Relaxed structures from a DFT study of interstitial O near the interface of amorphous Al2O3 on amorphous InGaZn4O7

They can include metastable forms and reference structures, such as a clean host or a free molecule. Learned potentials proposed many of the starting structures, and made any amorphous part.

A periodic cell (Al52Ga11In11O156Zn44), relaxed in r2SCAN:
274
Lattice="11 0 0 0 11 0 0 0 25.5228" pbc="T T T"
Zn 0.522 1.295 0.128
Al 3.613 1.345 0.051
Zn 3.544 4.396 0.056
O 5.489 3.89 0.18
O 8.543 7.764 0.174
Al 10.67 4.582 0.303
Zn 2.212 6.962 0.389
Zn 10.495 7.904 0.44
Zn 5.077 8.628 0.397
Ga 6.628 0.502 0.527
O 6.984 9.729 0.606
In 7.554 5.821 0.666
O 3.196 8.83 0.801
Zn 8.623 2.292 1.424
O 2.965 5.596 1.454
O 5.999 7.197 1.458
O 3.978 1.838 1.709
O 10.429 1.503 1.776
O 7.731 3.97 2.038
O 6.882 1.362 2.135
O 10.854 4.472 2.075
O 0.864 7.591 2.08
In 7.742 8.459 2.148
In 5.678 3.179 2.297
Zn 4.452 6.485 2.386
O 8.689 6.589 2.529
Zn 1.325 5.685 2.609
Zn 2.368 8.855 2.654
Zn 10.764 10.865 2.778
Zn 0.399 2.768 3.024
O 9.549 9.348 2.969
Ga 3.093 0.924 3.073
O 1.716 10.652 3.054
O 4.805 4.831 3.358
Zn 10.486 7.661 3.526
In 8.945 4.799 3.591
O 3.808 7.869 3.655
O 6.989 9.598 3.721
O 2.183 2.416 3.772
O 4.457 10.955 3.833
Zn 6.392 0.599 3.869
O 5.499 2.432 4.428
O 10.224 3.289 4.49
O 1.827 5.441 4.496
Zn 5.237 8.993 4.468
Ga 8.707 10.011 4.648
In 3.301 3.882 4.732
O 10.374 0.105 4.771
Zn 5.674 5.816 4.816
O 0.962 8.362 4.814
O 9.92 6.313 5.017
Zn 2.593 7.233 5.097
O 7.496 5.065 5.152
Zn 1.136 10.306 5.221
O 7.774 0.474 5.435
O 6.358 7.409 5.596
Zn 4.425 0.651 5.694
Zn 9.66 1.607 5.754
In 0.18 4.703 5.833
Ga 8.143 6.838 5.905
O 8.948 8.643 5.859
In 6.464 3.318 6.1
O 4.629 4.669 6.095
O 2.557 0.314 6.161
O 5.059 9.811 6.247
O 1.826 3.569 6.649
In 10.809 7.937 6.569
O 8.533 2.878 6.708
O 3.316 7.701 6.827
Zn 6.709 10.771 6.93
O 9.436 4.029 7.03
O 5.598 1.506 7.132
Zn 1.547 1.625 7.06
Zn 5.421 8.163 7.266
Zn 2.971 9.62 7.331
O 0.577 6.165 7.446
O 0.876 9.514 7.372
O 10.717 1.447 7.595
O 8.711 6.863 7.751
Zn 4.724 5.153 7.966
O 6.354 4.08 8.11
Zn 2.35 6.811 8.216
O 6.777 9.58 8.436
Ga 2.018 3.853 8.504
Zn 4.275 1.182 8.562
O 5.63 6.757 8.566
Zn 0.096 10.788 8.589
Zn 9.902 2.905 8.683
O 2.606 2.129 8.875
Zn 6.885 2.485 8.936
Zn 7.36 5.659 8.86
Zn 10.215 5.712 8.92
O 3.896 10.307 8.925
O 3.161 5.132 9.117
In 8.385 8.485 9.162
O 0.464 4.015 9.464
O 8.773 4.5 9.515
O 9.554 10.126 9.654
O 2.364 7.735 9.85
O 5.644 1.403 9.993
O 8.518 2.036 9.96
Zn 5.71 10.219 10.075
O 10.423 7.138 10.246
O 1.186 10.972 10.221
Zn 5.541 7.288 10.419
O 7.535 7.11 10.468
Ga 8.574 0.374 10.744
In 2.855 9.62 10.676
In 2.13 1.711 10.965
Ga 1.07 7.276 11.04
Ga 8.407 3.696 11.173
Zn 3.462 5.128 11.216
O 4.766 8.853 11.259
O 7.204 10.367 11.321
O 6.565 3.88 11.36
Zn 0.41 4.431 11.419
Zn 10.799 10.001 11.393
Ga 5.354 2.463 11.452
O 3.666 3.204 11.534
O 3.453 0.327 11.836
Zn 8.991 6.941 11.761
O 9.62 4.948 11.923
O 4.934 6.147 11.954
O 1.191 8.823 12.033
O 9.799 0.476 12.095
O 1.708 5.798 12.052
O 0.722 2.677 12.167
O 9.405 8.668 12.648
Zn 6.455 5.311 12.782
O 8.428 2.617 12.861
Zn 4.728 7.854 12.989
Zn 7.736 9.591 13.005
Ga 10.176 1.991 13.119
O 5.603 1.616 13.166
Al 4.08 0.531 13.442
O 7.983 6.238 13.627
Zn 0.017 8.591 13.683
Zn 9.657 5.298 13.852
O 3.007 7.536 13.884
Al 1.997 6.08 14.021
Ga 7.094 2.419 14.119
Zn 1.55 2.687 14.148
Zn 4.285 3.265 14.081
O 6.336 8.339 14.101
O 2.701 4.432 14.232
O 0.212 6.676 14.235
O 3.167 1.663 14.328
O 6.172 4.072 14.334
O 4.216 9.984 14.347
O 0.187 1.221 14.392
O 10.489 3.703 14.406
O 7.21 10.651 14.595
O 1.235 9.618 14.842
Al 7.555 7.324 14.979
Al 2.854 8.916 14.954
Al 5.787 9.773 15.251
Al 0.36 10.994 15.553
O 7.796 1.898 15.76
O 9.034 7.819 15.852
Al 8.127 0.189 15.972
O 4.329 5.695 16.009
O 1.812 6.017 15.995
O 9.706 10.417 15.956
Al 10.736 3.763 16.121
Al 2.939 4.443 16.148
Al 5.881 4.782 16.058
Al 0.177 6.716 16.062
O 4.575 3.252 16.156
O 6.795 6.382 16.234
O 1.472 3.257 16.262
O 5.318 0.167 16.552
O 10.092 5.415 16.586
O 3.179 8.415 16.602
O 6.37 8.911 16.698
O 7.383 4.159 16.982
Al 9.718 8.965 16.975
O 0.891 0.537 17.058
Al 4.818 1.787 17.102
O 0.321 8.195 17.078
O 9.831 2.857 17.258
Al 3.493 6.497 17.407
Al 1.601 1.998 17.535
Al 7.941 2.53 17.532
Al 8.532 5.375 17.542
O 7.728 0.036 17.722
Al 6.404 7.464 17.795
Al 1.912 8.657 17.84
O 3.27 1.537 17.942
O 3.05 4.727 17.935
Al 6.072 10.256 17.978
O 6.146 2.336 18.2
O 5.007 6.561 18.437
O 7.768 6.609 18.569
O 2.406 7.198 18.632
O 9.461 9.438 18.672
O 2.204 10.044 18.844
O 1.075 2.938 18.933
O 8.757 1.913 19.116
Al 10.177 3.077 19.114
O 9.158 4.585 19.097
O 5.968 8.827 19.076
Al 8.925 0.149 19.246
O 5.077 0.138 19.33
Al 3.317 0.349 19.258
Al 2.491 4.184 19.491
Al 5.726 3.095 19.718
O 6.437 4.691 20.05
O 3.926 3.1 20.108
O 1.117 5.298 20.073
Al 5.174 5.93 20.08
O 0.714 8.415 20.149
Al 9.987 8.509 20.067
Al 8.165 5.631 20.153
O 10.663 0.26 20.267
Al 2.008 6.963 20.339
Al 1.169 10.148 20.429
O 9.325 6.997 20.471
O 3.554 5.575 20.641
Al 5.027 8.643 20.571
O 7.741 10.804 20.56
O 2.438 0.423 20.8
Al 6.092 0.343 20.87
O 10.51 3.034 20.953
O 3.297 8.337 20.981
O 5.897 2.069 21.149
O 5.843 7.156 21.189
Al 0.546 4.371 21.429
O 9.506 9.195 21.648
Al 10.728 1.433 21.677
O 5.286 9.98 21.668
Al 4.253 2.626 21.85
O 2.161 3.763 22.048
O 8.336 5.556 22.024
O 1.819 6.644 22.146
Al 9.011 7.302 22.195
Al 8.389 10.486 22.234
O 0.941 10.064 22.366
O 9.218 1.131 22.532
Al 3.269 5.334 22.515
Al 2.342 0.312 22.592
O 3.951 1.147 22.78
O 4.695 4.08 22.82
Al 2.962 8.07 22.757
O 1.055 1.605 22.945
O 6.822 0.321 22.997
O 10.756 4.836 22.958
O 7.616 7.945 23.011
Al 5.961 7.217 23.088
O 4.198 6.827 23.163
Al 8.926 4.584 23.333
O 10.42 7.504 23.277
O 7.526 3.379 23.399
Al 10.602 9.315 23.382
Al 5.06 10.56 23.396
O 3.251 9.841 23.495
Al 7.879 1.661 23.558
Al 0.801 6.366 23.657
Al 1.64 3.257 23.775
O 8.949 9.952 23.904
Al 6.016 4.216 24.015
O 2.262 5.087 24.095
O 5.743 8.866 24.112
O 6.516 5.88 24.219
O 1.929 7.865 24.237
Al 7.683 8.894 24.566
O 3.006 2.735 24.776
Al 2.116 9.561 25.026
O 5.042 0.411 25.088
O 0.366 3.148 25.074
O 9.053 4.741 25.11
O 0.287 9.547 25.095
O 7.996 1.474 25.282
O 0.321 6.157 25.413
O 2.173 0.313 25.501

A periodic cell (Al52Ga11In11O156Zn44), relaxed in r2SCAN:
274
Lattice="11 0 0 0 11 0 0 0 25.5228" pbc="T T T"
Al 3.61 1.356 0.049
Zn 3.558 4.408 0.039
Zn 0.542 1.336 0.186
O 5.512 3.906 0.162
O 8.555 7.753 0.156
Al 10.676 4.586 0.356
Zn 2.23 6.978 0.384
Zn 10.508 7.912 0.446
Zn 5.084 8.643 0.372
Ga 6.643 0.509 0.481
O 7.001 9.739 0.562
In 7.557 5.819 0.659
O 3.205 8.851 0.79
Zn 8.61 2.307 1.417
O 2.993 5.613 1.438
O 6.007 7.206 1.417
O 3.948 1.87 1.706
O 10.423 1.567 1.824
O 6.848 1.39 2.076
O 7.768 3.992 2.063
O 10.858 4.479 2.148
O 0.888 7.605 2.099
In 7.75 8.455 2.099
In 5.698 3.226 2.256
Zn 4.455 6.548 2.381
Zn 1.367 5.702 2.597
O 8.695 6.606 2.555
Zn 2.386 8.898 2.636
Zn 10.741 10.9 2.769
O 9.561 9.369 2.903
O 1.687 10.676 3.04
Ga 3.053 0.963 3.06
Zn 0.34 2.776 3.16
O 4.872 4.909 3.309
Zn 10.489 7.69 3.531
In 8.956 4.827 3.638
O 3.822 7.932 3.647
O 6.959 9.593 3.618
Zn 6.263 0.647 3.785
O 2.159 2.432 3.819
O 4.386 10.983 3.855
O 5.466 2.564 4.347
O 1.99 5.464 4.452
Zn 5.328 8.939 4.471
Ga 8.665 10.044 4.535
O 10.21 3.358 4.711
In 3.466 3.826 4.671
O 10.323 0.159 4.769
Zn 5.745 5.767 4.808
O 0.938 8.367 4.865
O 9.987 6.29 5.021
O 7.744 0.58 5.12
Zn 2.626 7.309 5.092
Zn 1.038 10.312 5.17
O 7.576 5.038 5.275
O 6.343 7.386 5.569
Zn 4.252 0.431 5.744
In 0.414 4.817 5.74
O 8.923 8.638 5.709
Zn 9.463 1.625 5.836
Ga 8.123 6.882 5.904
O 4.66 4.705 6.1
O 2.41 0.177 6.237
In 6.435 3.28 6.171
O 5.307 9.819 6.23
In 10.728 7.929 6.592
Zn 6.742 0.08 6.712
O 1.862 3.564 6.654
O 3.297 7.795 6.842
Zn 1.533 1.645 7.042
O 5.291 1.556 6.969
O 8.156 2.413 7.1
Zn 5.352 8.186 7.246
O 0.629 6.157 7.411
O 0.704 9.456 7.535
Zn 2.693 9.582 7.529
O 10.702 1.488 7.578
O 8.824 6.899 7.7
Zn 4.726 5.133 7.991
O 6.264 4.008 8.237
Zn 2.388 6.791 8.207
O 7.461 10.76 8.437
Zn 9.653 2.839 8.498
Ga 2.019 3.841 8.514
O 5.637 6.789 8.534
Zn 4.244 1.155 8.552
O 6.838 9.418 8.736
Zn 0.014 10.861 8.651
Zn 6.966 2.238 8.77
O 2.583 2.119 8.885
Zn 7.302 5.577 8.895
Zn 10.307 5.667 8.91
O 3.875 10.271 8.925
O 3.151 5.143 9.122
O 8.832 4.452 9.316
In 8.599 8.337 9.309
O 0.45 4.024 9.42
O 2.304 7.757 9.82
O 9.632 10.05 9.814
O 5.622 1.401 9.965
O 8.56 2.031 10.057
O 1.2 -0.001 10.245
O 10.38 7.131 10.218
Zn 5.645 10.291 10.248
Zn 5.556 7.294 10.406
O 7.535 6.964 10.474
Ga 8.536 0.322 10.727
In 2.84 9.605 10.7
In 2.173 1.719 10.977
Ga 1.032 7.282 11.027
Ga 8.434 3.658 11.091
Zn 3.453 5.139 11.22
O 6.614 3.914 11.331
O 4.739 8.817 11.277
Ga 5.401 2.507 11.396
Zn 0.42 4.392 11.375
O 7.156 10.421 11.433
O 3.696 3.219 11.532
Zn 10.853 10.08 11.47
O 3.499 0.31 11.818
O 9.612 4.922 11.839
Zn 8.946 6.89 11.836
O 4.938 6.14 11.944
O 1.679 5.799 12.022
O 1.179 8.812 12.04
O 0.715 2.651 12.15
O 9.717 0.427 12.168
O 9.376 8.602 12.686
Zn 6.462 5.294 12.765
O 8.451 2.673 12.892
Zn 4.74 7.823 13.008
O 5.62 1.647 13.134
Ga 10.165 1.966 13.11
Zn 7.786 9.624 13.052
Al 4.117 0.539 13.427
O 7.997 6.198 13.636
Zn 0 8.571 13.694
Zn 9.656 5.232 13.806
O 2.998 7.531 13.874
Zn 4.29 3.27 14.047
Al 1.985 6.077 14.018
Ga 7.103 2.43 14.112
Zn 1.546 2.689 14.141
O 6.337 8.315 14.12
O 2.705 4.437 14.216
O 0.202 6.657 14.22
O 3.171 1.667 14.285
O 6.17 4.079 14.331
O 4.222 9.986 14.339
O 0.195 1.216 14.382
O 10.543 3.706 14.402
O 7.2 10.644 14.618
O 1.228 9.611 14.831
Al 2.853 8.918 14.94
Al 7.573 7.31 14.976
Al 5.783 9.756 15.258
Al 0.36 10.991 15.545
O 7.792 1.898 15.762
O 9.054 7.813 15.846
Al 8.124 0.192 15.981
O 4.336 5.701 16.002
O 1.804 6.013 15.984
Al 0.162 6.714 16.05
O 9.704 10.418 15.954
O 4.572 3.25 16.145
Al 10.751 3.77 16.123
Al 2.947 4.442 16.136
Al 5.883 4.779 16.051
O 6.824 6.373 16.244
O 1.486 3.254 16.258
O 5.312 0.162 16.556
O 10.086 5.412 16.585
O 3.182 8.417 16.589
O 6.372 8.907 16.707
O 0.902 0.53 17.048
O 7.379 4.153 16.98
Al 9.726 8.966 16.973
Al 4.82 1.788 17.097
O 0.326 8.193 17.072
O 9.841 2.851 17.248
Al 3.5 6.497 17.403
Al 1.604 1.995 17.527
Al 7.945 2.532 17.529
Al 8.517 5.384 17.529
O 7.727 0.034 17.728
Al 6.41 7.466 17.803
Al 1.918 8.658 17.83
O 3.273 1.54 17.94
O 3.054 4.733 17.925
Al 6.07 10.256 17.98
O 6.147 2.336 18.2
O 5.014 6.557 18.433
O 7.77 6.613 18.579
O 2.416 7.203 18.629
O 9.466 9.436 18.669
O 2.21 10.043 18.841
O 1.08 2.94 18.923
O 8.763 1.913 19.111
Al 10.181 3.079 19.105
O 9.157 4.583 19.083
O 5.966 8.828 19.081
Al 8.928 0.149 19.243
O 5.078 0.14 19.329
Al 3.319 0.351 19.253
Al 2.493 4.185 19.477
Al 5.728 3.099 19.715
O 3.928 3.109 20.101
O 6.443 4.692 20.054
O 1.125 5.298 20.07
Al 5.181 5.933 20.078
O 0.721 8.415 20.148
Al 9.995 8.504 20.061
Al 8.178 5.626 20.151
O 10.666 0.261 20.259
Al 2.015 6.965 20.336
Al 1.172 10.149 20.423
O 9.342 6.989 20.468
O 3.558 5.585 20.638
Al 5.027 8.648 20.572
O 7.742 10.805 20.557
O 2.435 0.43 20.794
Al 6.093 0.349 20.862
O 10.518 3.039 20.945
O 3.298 8.343 20.984
O 5.895 2.074 21.147
O 5.843 7.161 21.188
Al 0.559 4.37 21.427
O 9.513 9.19 21.641
Al 10.735 1.437 21.668
O 5.286 9.991 21.664
Al 4.244 2.636 21.844
O 2.176 3.765 22.049
O 8.361 5.552 22.027
O 1.821 6.646 22.146
Al 9.023 7.301 22.189
Al 8.396 10.484 22.225
O 0.941 10.073 22.364
O 9.224 1.131 22.515
Al 3.274 5.34 22.509
Al 2.338 0.324 22.587
O 3.949 1.154 22.773
O 4.703 4.088 22.812
Al 2.963 8.074 22.756
O 1.053 1.621 22.943
O 6.829 0.326 23
O 10.777 4.819 22.97
O 7.622 7.948 22.995
Al 5.965 7.224 23.079
O 4.201 6.831 23.164
Al 8.947 4.587 23.343
O 10.427 7.498 23.282
O 7.543 3.384 23.394
Al 10.609 9.314 23.379
Al 5.057 10.571 23.387
Al 7.894 1.666 23.543
O 3.246 9.851 23.494
Al 0.81 6.362 23.667
Al 1.637 3.271 23.779
O 8.96 9.952 23.894
Al 6.032 4.225 23.991
O 2.268 5.096 24.093
O 5.743 8.871 24.089
O 6.533 5.886 24.201
O 1.931 7.87 24.237
Al 7.693 8.893 24.546
O 3.017 2.746 24.763
Al 2.114 9.575 25.02
O 5.035 0.419 25.081
O 0.39 3.17 25.113
O 9.068 4.734 25.128
O 0.289 9.545 25.096
O 8.031 1.479 25.266
O 0.331 6.155 25.438
O 2.166 0.327 25.509

A periodic cell (Al52Ga11In11O156Zn44, charge -1, net moment 1 μB), relaxed in r2SCAN:
274
Lattice="11 0 0 0 11 0 0 0 25.5228" pbc="T T T"
O 2.183 0.31 0.008
Al 3.628 1.339 0.078
O 5.505 3.873 0.137
Zn 3.554 4.373 0.063
Zn 0.556 1.315 0.212
O 8.586 7.74 0.167
Al 10.659 4.558 0.317
Ga 6.666 0.459 0.441
Zn 2.269 6.964 0.398
Zn 5.091 8.588 0.391
Zn 10.533 7.893 0.472
O 7.013 9.688 0.569
In 7.568 5.801 0.661
O 3.212 8.822 0.806
Zn 8.623 2.245 1.399
O 5.998 7.168 1.437
O 3 5.585 1.457
O 3.987 1.874 1.722
O 10.417 1.491 1.818
O 6.9 1.304 2.026
O 7.78 3.954 1.981
O 10.809 4.439 2.09
O 0.877 7.603 2.077
In 7.774 8.429 2.136
In 5.74 3.169 2.229
Zn 1.292 5.667 2.526
Zn 4.499 6.431 2.451
O 8.62 6.539 2.525
Zn 2.421 8.831 2.705
Zn 10.802 10.863 2.817
O 9.606 9.308 2.984
Ga 3.092 0.985 3.124
Zn 0.287 2.774 3.139
O 1.761 10.639 3.072
O 4.869 4.755 3.38
In 8.84 4.792 3.645
Zn 10.597 7.674 3.601
O 2.092 2.445 3.737
O 3.856 7.859 3.675
O 7.025 9.575 3.678
O 4.512 0.074 3.848
Zn 6.465 0.548 3.816
O 6.376 2.514 4.202
O 1.752 5.485 4.398
Zn 5.294 8.987 4.483
Ga 8.761 9.986 4.637
O 10.136 3.374 4.667
In 3.228 3.963 4.735
O 10.397 0.14 4.795
Zn 5.684 5.762 4.923
O 1.049 8.335 4.883
O 9.893 6.331 5.018
Zn 2.809 7.122 5.23
Zn 1.157 10.296 5.186
O 7.508 5.06 5.315
O 7.817 0.373 5.439
O 4.551 2.589 5.509
O 6.377 7.442 5.597
Zn 4.413 0.642 5.781
In 0.259 4.833 5.761
Zn 9.509 1.547 5.931
Ga 8.133 6.893 5.944
O 8.983 8.655 5.891
O 4.064 5.465 5.973
O 2.518 0.261 6.194
In 6.621 3.145 6.174
O 5.131 9.846 6.215
In 10.84 7.981 6.609
O 1.738 3.6 6.657
Zn 1.562 1.652 6.999
O 3.277 7.895 6.959
Zn 6.8 10.676 6.958
O 8.393 2.601 7.137
Zn 5.359 8.204 7.287
O 5.831 1.342 7.362
O 0.569 6.176 7.444
O 0.798 9.53 7.513
Zn 2.834 9.71 7.47
O 10.77 1.482 7.621
Zn 4.626 5.215 7.807
O 8.709 6.842 7.769
O 6.159 4.067 8.043
Zn 2.367 6.837 8.249
Ga 1.965 3.857 8.504
O 6.761 9.495 8.487
Zn 4.328 1.232 8.589
Zn 9.747 2.889 8.565
O 5.583 6.753 8.563
Zn 0.042 10.859 8.657
Zn 6.963 2.343 8.759
Zn 7.244 5.615 8.803
O 2.63 2.159 8.876
Zn 10.196 5.734 8.93
O 3.877 10.364 8.991
O 3.112 5.139 9.11
In 8.395 8.454 9.209
O 0.38 4.014 9.412
O 8.731 4.497 9.365
O 9.511 10.149 9.713
O 2.356 7.738 9.902
O 5.688 1.415 10.044
O 8.536 2.057 10.056
Zn 5.7 10.242 10.084
O 10.395 7.165 10.244
O 1.172 10.996 10.27
Zn 5.517 7.296 10.406
O 7.506 7.069 10.484
In 2.845 9.628 10.719
Ga 8.535 0.391 10.816
In 2.165 1.724 10.958
Ga 8.397 3.7 11.095
Ga 1.038 7.284 11.059
Zn 3.452 5.142 11.169
O 4.758 8.855 11.275
Ga 5.393 2.512 11.439
O 6.582 3.938 11.359
Zn 0.4 4.406 11.37
Zn 10.787 10.03 11.414
O 7.168 10.37 11.367
O 3.687 3.225 11.575
O 9.601 4.941 11.846
Zn 8.959 6.944 11.767
O 3.435 0.329 11.877
O 1.674 5.787 12.045
O 4.906 6.15 11.956
O 1.157 8.828 12.055
O 9.751 0.444 12.189
O 0.723 2.67 12.157
O 9.377 8.644 12.678
Zn 6.451 5.338 12.766
O 8.435 2.661 12.881
Zn 4.716 7.849 12.985
Zn 7.724 9.581 13.023
Ga 10.17 2.002 13.122
O 5.608 1.65 13.177
Al 4.095 0.549 13.46
O 7.99 6.23 13.628
Zn 10.995 8.595 13.698
Zn 9.654 5.279 13.793
O 2.987 7.539 13.878
Zn 4.287 3.284 14.036
Al 1.982 6.077 14.002
Ga 7.1 2.45 14.118
Zn 1.563 2.69 14.13
O 6.319 8.316 14.119
O 2.701 4.439 14.228
O 0.201 6.674 14.229
O 6.171 4.097 14.332
O 0.189 1.252 14.409
O 3.18 1.673 14.359
O 10.513 3.728 14.392
O 4.211 9.988 14.354
O 7.196 10.63 14.611
O 1.226 9.626 14.846
Al 2.845 8.92 14.947
Al 7.56 7.316 14.976
Al 5.775 9.756 15.259
Al 0.359 0.008 15.551
O 7.788 1.894 15.76
O 9.033 7.825 15.85
Al 8.119 0.186 15.969
O 4.334 5.707 16.003
O 1.807 6.015 15.99
O 9.705 10.425 15.953
Al 10.741 3.771 16.11
Al 2.944 4.446 16.134
Al 5.877 4.779 16.051
Al 0.171 6.711 16.053
O 4.581 3.263 16.151
O 6.822 6.372 16.248
O 1.476 3.262 16.258
O 5.312 0.162 16.558
O 10.084 5.417 16.585
O 3.175 8.412 16.594
O 6.353 8.902 16.708
O 7.377 4.15 16.977
Al 9.723 8.97 16.966
O 0.891 0.536 17.063
Al 4.818 1.79 17.086
O 0.32 8.189 17.073
O 9.838 2.854 17.242
Al 3.495 6.497 17.4
Al 1.605 2.001 17.523
Al 7.945 2.53 17.523
Al 8.512 5.385 17.521
O 7.726 0.021 17.719
Al 6.404 7.464 17.803
Al 1.911 8.65 17.834
O 3.273 1.537 17.933
O 3.055 4.728 17.925
Al 6.067 10.254 17.983
O 6.149 2.326 18.193
O 5.008 6.556 18.436
O 7.765 6.609 18.579
O 2.411 7.194 18.63
O 9.465 9.429 18.664
O 2.213 10.037 18.836
O 1.08 2.937 18.923
O 8.765 1.904 19.101
Al 10.18 3.075 19.098
O 9.153 4.576 19.076
O 5.966 8.823 19.082
Al 8.925 0.14 19.236
Al 3.32 0.348 19.249
O 5.077 0.134 19.336
Al 2.496 4.181 19.478
Al 5.729 3.086 19.709
O 6.44 4.681 20.043
O 3.929 3.095 20.094
O 1.124 5.29 20.07
Al 8.176 5.621 20.144
Al 5.179 5.92 20.076
O 0.722 8.407 20.136
Al 9.996 8.494 20.051
O 10.668 0.25 20.25
Al 2.015 6.955 20.339
Al 1.173 10.139 20.418
O 9.353 6.975 20.458
O 7.74 10.79 20.547
O 3.557 5.57 20.635
Al 5.023 8.633 20.57
O 2.433 0.419 20.788
Al 6.095 0.335 20.882
O 10.516 3.029 20.939
O 3.294 8.328 20.983
O 5.9 2.066 21.141
O 5.844 7.148 21.185
Al 0.56 4.357 21.424
O 9.51 9.173 21.63
Al 10.739 1.424 21.658
O 5.28 9.967 21.665
Al 4.247 2.622 21.837
O 2.176 3.747 22.041
O 8.352 5.548 22.008
O 1.823 6.633 22.148
Al 9.03 7.293 22.182
Al 8.399 10.465 22.218
O 0.942 10.054 22.352
O 9.223 1.114 22.493
Al 3.276 5.324 22.512
Al 2.342 0.305 22.582
O 3.954 1.135 22.755
O 4.704 4.076 22.799
Al 2.962 8.059 22.761
O 1.06 1.6 22.927
O 6.825 0.313 22.968
O 10.772 4.818 22.952
O 7.629 7.93 22.998
Al 5.966 7.212 23.082
O 4.202 6.817 23.157
Al 8.941 4.577 23.316
O 10.436 7.488 23.272
O 7.537 3.376 23.361
Al 10.619 9.3 23.386
Al 5.052 10.544 23.39
Al 7.888 1.66 23.509
O 3.242 9.836 23.496
Al 0.815 6.347 23.673
Al 1.647 3.241 23.776
O 8.962 9.934 23.885
Al 6.03 4.214 23.984
O 2.274 5.068 24.089
O 5.743 8.85 24.093
O 6.529 5.875 24.198
O 1.941 7.849 24.247
Al 7.713 8.861 24.558
O 3.02 2.713 24.767
Al 2.126 9.558 25.044
O 5.04 0.398 25.069
O 0.38 3.135 25.083
O 9.064 4.735 25.083
O 0.301 9.534 25.09
O 8.039 1.449 25.219
O 0.343 6.128 25.432
